Relaxed structures: Fddd Sc2Se3(001) on Fm-3m CaTe(100)

3 cells of Sc2Se3(001) on 6 of CaTe(100), with [110] along [001]; the film is strained by +1.4% and −4.3% in the plane and +0.8% along its normal. The learned potential PET-MAD placed the film on the substrate, for up to three pairs of terminations. DFT then relaxed up to 6 Å on each side of the interface, with the rest of the substrate held and the rest of the film rigid, and the same atoms of each slab alone.

The interface (36 Ca, 48 Sc, 72 Se and 36 Te atoms), relaxed in r2SCAN+rVV10:
192
Lattice="4.497 4.497 0 -13.491 13.491 0 0 0 53.76" pbc="T T F"
Te -4.494 4.496 6.85
Te 0.003 4.496 6.85
Te -8.991 8.993 6.85
Te -4.494 8.993 6.85
Te -13.488 13.49 6.85
Te -8.991 13.49 6.85
Ca -2.244 2.248 7.015
Ca -6.741 6.745 7.015
Ca -2.244 6.745 7.015
Ca -11.238 11.242 7.015
Ca -6.741 11.242 7.015
Ca -11.238 15.739 7.015
Te -2.246 2.25 10.108
Te 2.251 2.25 10.108
Ca -4.49 4.5 10.056
Ca 0.007 4.5 10.056
Te -6.743 6.747 10.108
Te -2.246 6.747 10.108
Ca -8.987 8.997 10.056
Ca -4.49 8.997 10.056
Te -11.24 11.244 10.108
Te -6.743 11.244 10.108
Ca -13.484 13.494 10.056
Ca -8.987 13.494 10.056
Te 0 0 13.261
Ca -2.248 2.248 13.261
Ca 2.248 2.249 13.261
Te -4.497 4.497 13.261
Te 0 4.497 13.261
Ca -6.746 6.745 13.261
Ca -2.248 6.745 13.261
Te -8.994 8.994 13.261
Te -4.497 8.994 13.261
Ca -11.242 11.242 13.261
Ca -6.746 11.242 13.261
Te -8.994 13.491 13.261
Ca 0 0 16.441
Te -2.248 2.248 16.441
Te 2.248 2.249 16.441
Ca -4.497 4.497 16.441
Ca 0 4.497 16.441
Te -6.746 6.745 16.441
Te -2.248 6.745 16.441
Ca -8.994 8.994 16.441
Ca -4.497 8.994 16.441
Te -11.242 11.242 16.441
Te -6.746 11.242 16.441
Ca -8.994 13.491 16.441
Te -0.063 4.421 19.499
Te -4.431 4.569 19.496
Ca 2.21 6.646 19.508
Ca -2.206 6.84 19.508
Ca 2.119 2.161 19.646
Ca -6.613 6.828 19.647
Te -8.9 9.048 19.685
Te -4.43 9.142 19.686
Ca -6.681 11.332 19.725
Te -9.085 13.43 19.686
Ca -6.808 15.644 19.726
Te -9.058 17.834 19.688
Ca -4.228 4.528 22.533
Ca -0.258 4.464 22.54
Te 2.088 6.557 22.526
Te -2.079 6.93 22.526
Ca -8.715 9.1 22.84
Ca -9.267 13.371 22.842
Te 1.787 2.085 22.968
Ca 4.173 4.238 22.965
Te -6.279 6.896 22.971
Ca -4.168 9.239 22.961
Te -6.583 11.463 23.053
Te -6.901 15.503 23.055
Sc -6.737 13.47 25.621
Se -8.627 9.28 25.72
Se -9.344 13.161 25.721
Se -1.571 2.703 25.757
Se -2.908 6.238 25.754
Se -3.561 9.986 25.815
Se -9.91 16.948 25.817
Sc 1.008 2.902 25.884
Sc -5.487 6.048 25.882
Sc -8.985 11.22 27.547
Se -6.416 11.625 27.547
Sc -2.239 4.472 27.6
Se 0.473 4.874 27.583
Sc 3.064 5.314 27.629
Sc -3.043 8.128 27.627
Se -0.454 8.57 27.581
Sc -3.836 11.918 27.644
Sc -9.636 15.02 27.645
Se -7.055 15.312 27.55
Se -5.721 7.841 27.703
Se -12.247 14.597 27.704
Se -8.622 9.379 29.502
Se -3.413 10.023 29.546
Se -9.344 13.06 29.503
Sc -6.734 13.467 29.536
Se -10.056 16.911 29.549
Se -1.819 2.625 29.564
Sc 0.809 3.01 29.579
Sc -5.284 5.935 29.578
Se -2.657 6.321 29.562
Se 0.383 4.817 31.499
Sc 3.01 5.225 31.477
Se -5.613 7.815 31.499
Sc -2.986 8.223 31.477
Se -0.362 8.626 31.502
Sc -8.982 11.221 31.477
Se -6.358 11.624 31.502
Se -12.354 14.622 31.502
Se -7.112 15.31 31.499
Se -1.844 2.579 33.411
Sc 0.762 2.977 33.423
Se 3.365 3.373 33.411
Sc -5.234 5.975 33.423
Se -2.631 6.371 33.411
Sc 0.011 6.721 33.382
Se -8.627 9.369 33.411
Sc -5.985 9.719 33.382
Se -3.343 10.074 33.411
Sc -11.981 12.717 33.382
Se -9.339 13.072 33.411
Sc -6.733 13.47 33.423
Se 0.358 4.865 35.302
Se -5.638 7.863 35.302
Se -0.337 8.58 35.304
Se -6.333 11.578 35.304
Se -12.329 14.576 35.304
Se -7.137 15.358 35.302
Sc 3.009 5.225 35.358
Sc -2.987 8.223 35.358
Sc -8.983 11.221 35.358
Sc 0.01 6.723 37.249
Sc -5.986 9.721 37.249
Sc -11.982 12.719 37.249
Se -1.836 2.584 37.305
Se 3.354 3.369 37.305
Se -2.642 6.367 37.305
Se -8.637 9.365 37.305
Se -3.335 10.079 37.305
Se -9.331 13.077 37.305
Sc -2.238 4.477 39.184
Se 0.366 4.872 39.195
Sc 3.008 5.222 39.228
Se -5.63 7.87 39.195
Sc -2.988 8.22 39.228
Se -0.345 8.574 39.196
Sc -8.984 11.218 39.228
Se -6.341 11.572 39.196
Sc -3.737 11.972 39.184
Se -12.337 14.57 39.196
Sc -9.733 14.97 39.184
Se -7.129 15.365 39.195
Se -1.861 2.63 41.105
Se -2.616 6.319 41.109
Sc 0.011 6.723 41.13
Se -8.612 9.317 41.109
Sc -5.985 9.721 41.13
Se -3.36 10.125 41.105
Sc -11.981 12.719 41.13
Se -9.356 13.123 41.105
Se -10.111 16.812 41.109
Sc -2.24 4.474 42.992
Sc -3.739 11.969 42.992
Sc -9.735 14.967 42.992
Se 0.377 4.867 43.087
Se -5.619 7.865 43.087
Se -0.357 8.575 43.083
Se -6.353 11.573 43.083
Se -12.349 14.571 43.083
Se -7.118 15.36 43.087
Se -1.865 2.55 44.905
Se 3.378 3.405 44.903
Se -2.618 6.404 44.903
Se -8.614 9.402 44.903
Se -3.364 10.045 44.905
Se -9.36 13.043 44.905
Sc 0.008 6.726 45.042
Sc -5.988 9.724 45.042
Sc -11.984 12.722 45.042
Sc 0.755 2.978 45.066
Sc -5.241 5.976 45.066
Sc -6.74 13.471 45.066
Sc -2.243 4.478 46.563
Sc -3.742 11.973 46.563
Sc -9.738 14.971 46.563
Se 0.264 4.827 46.936
Se -5.732 7.825 46.936
Se -0.253 8.616 46.934
Se -6.249 11.614 46.934
Se -12.245 14.612 46.934
Se -7.231 15.32 46.936

The strained slab of Fddd Sc2Se3(001) alone (48 Sc and 72 Se atoms), relaxed in r2SCAN+rVV10:
120
Lattice="4.497 4.497 0 -13.491 13.491 0 0 0 34.56" pbc="T T F"
Se -1.746 2.62 6.647
Se 3.273 3.324 6.647
Se -2.724 6.322 6.647
Se -8.719 9.32 6.647
Se -3.246 10.115 6.648
Se -9.242 13.113 6.647
Sc 0.763 2.972 6.985
Sc -5.233 5.971 6.985
Sc -6.732 13.465 6.985
Sc -2.235 4.473 8.515
Sc 3.012 5.221 8.543
Sc -2.984 8.219 8.543
Sc -8.98 11.217 8.542
Sc -3.734 11.967 8.517
Sc -9.73 14.965 8.516
Se 0.389 4.882 8.661
Se -5.608 7.88 8.661
Se -0.36 8.556 8.66
Se -6.356 11.554 8.66
Se -12.352 14.552 8.66
Se -7.107 15.375 8.661
Se -1.855 2.569 10.491
Se -2.612 6.373 10.491
Se -8.608 9.371 10.491
Se -3.354 10.064 10.491
Se -9.35 13.062 10.49
Se -10.107 16.866 10.491
Sc 0.765 2.971 10.586
Sc -5.231 5.969 10.586
Sc -6.73 13.464 10.585
Se 0.388 4.814 12.475
Sc 3.015 5.222 12.452
Se -5.608 7.812 12.475
Sc -2.981 8.22 12.452
Se -0.356 8.623 12.477
Sc -8.977 11.218 12.452
Se -6.352 11.621 12.477
Se -12.348 14.62 12.477
Se -7.107 15.307 12.475
Se -1.838 2.576 14.386
Sc 0.767 2.974 14.398
Se 3.37 3.37 14.386
Sc -5.229 5.972 14.398
Se -2.626 6.368 14.386
Sc 0.016 6.718 14.357
Se -8.622 9.366 14.386
Sc -5.98 9.716 14.357
Se -3.337 10.071 14.386
Sc -11.976 12.714 14.357
Se -9.333 13.069 14.386
Sc -6.728 13.467 14.398
Se 0.363 4.862 16.277
Sc 3.015 5.222 16.333
Se -5.633 7.86 16.277
Sc -2.981 8.22 16.333
Se -0.332 8.578 16.279
Sc -8.977 11.218 16.333
Se -6.328 11.575 16.279
Se -12.324 14.573 16.279
Se -7.132 15.355 16.277
Sc 0.016 6.72 18.224
Sc -5.98 9.719 18.224
Sc -11.976 12.716 18.224
Se -1.83 2.582 18.28
Se 3.36 3.366 18.28
Se -2.636 6.364 18.28
Se -8.632 9.362 18.28
Se -3.329 10.077 18.28
Se -9.325 13.075 18.28
Sc -2.232 4.474 20.16
Se 0.371 4.87 20.17
Sc 3.013 5.219 20.203
Se -5.625 7.868 20.17
Sc -2.983 8.217 20.203
Se -0.34 8.572 20.171
Sc -8.979 11.215 20.203
Se -6.336 11.57 20.171
Sc -3.731 11.969 20.16
Se -12.332 14.568 20.171
Sc -9.727 14.967 20.16
Se -7.124 15.363 20.17
Se -1.855 2.628 22.08
Se -2.61 6.316 22.085
Sc 0.016 6.72 22.105
Se -8.607 9.314 22.085
Sc -5.98 9.718 22.105
Se -3.354 10.123 22.08
Sc -11.976 12.716 22.105
Se -9.35 13.121 22.08
Se -10.105 16.809 22.085
Sc -2.235 4.472 23.967
Sc -3.734 11.967 23.967
Sc -9.73 14.965 23.967
Se 0.382 4.864 24.062
Se -5.614 7.862 24.062
Se -0.352 8.573 24.058
Se -6.348 11.571 24.058
Se -12.344 14.569 24.058
Se -7.113 15.357 24.062
Se -1.859 2.547 25.881
Se 3.383 3.403 25.878
Se -2.613 6.401 25.878
Se -8.609 9.399 25.878
Se -3.358 10.042 25.881
Se -9.354 13.04 25.881
Sc 0.761 2.975 26.041
Sc -5.236 5.973 26.041
Sc 0.014 6.723 26.018
Sc -5.982 9.721 26.018
Sc -11.978 12.719 26.018
Sc -6.734 13.468 26.041
Sc -2.237 4.475 27.539
Sc -3.736 11.97 27.539
Sc -9.732 14.968 27.539
Se 0.269 4.824 27.911
Se -5.727 7.822 27.911
Se -0.248 8.613 27.909
Se -6.244 11.611 27.909
Se -12.24 14.609 27.909
Se -7.226 15.317 27.911
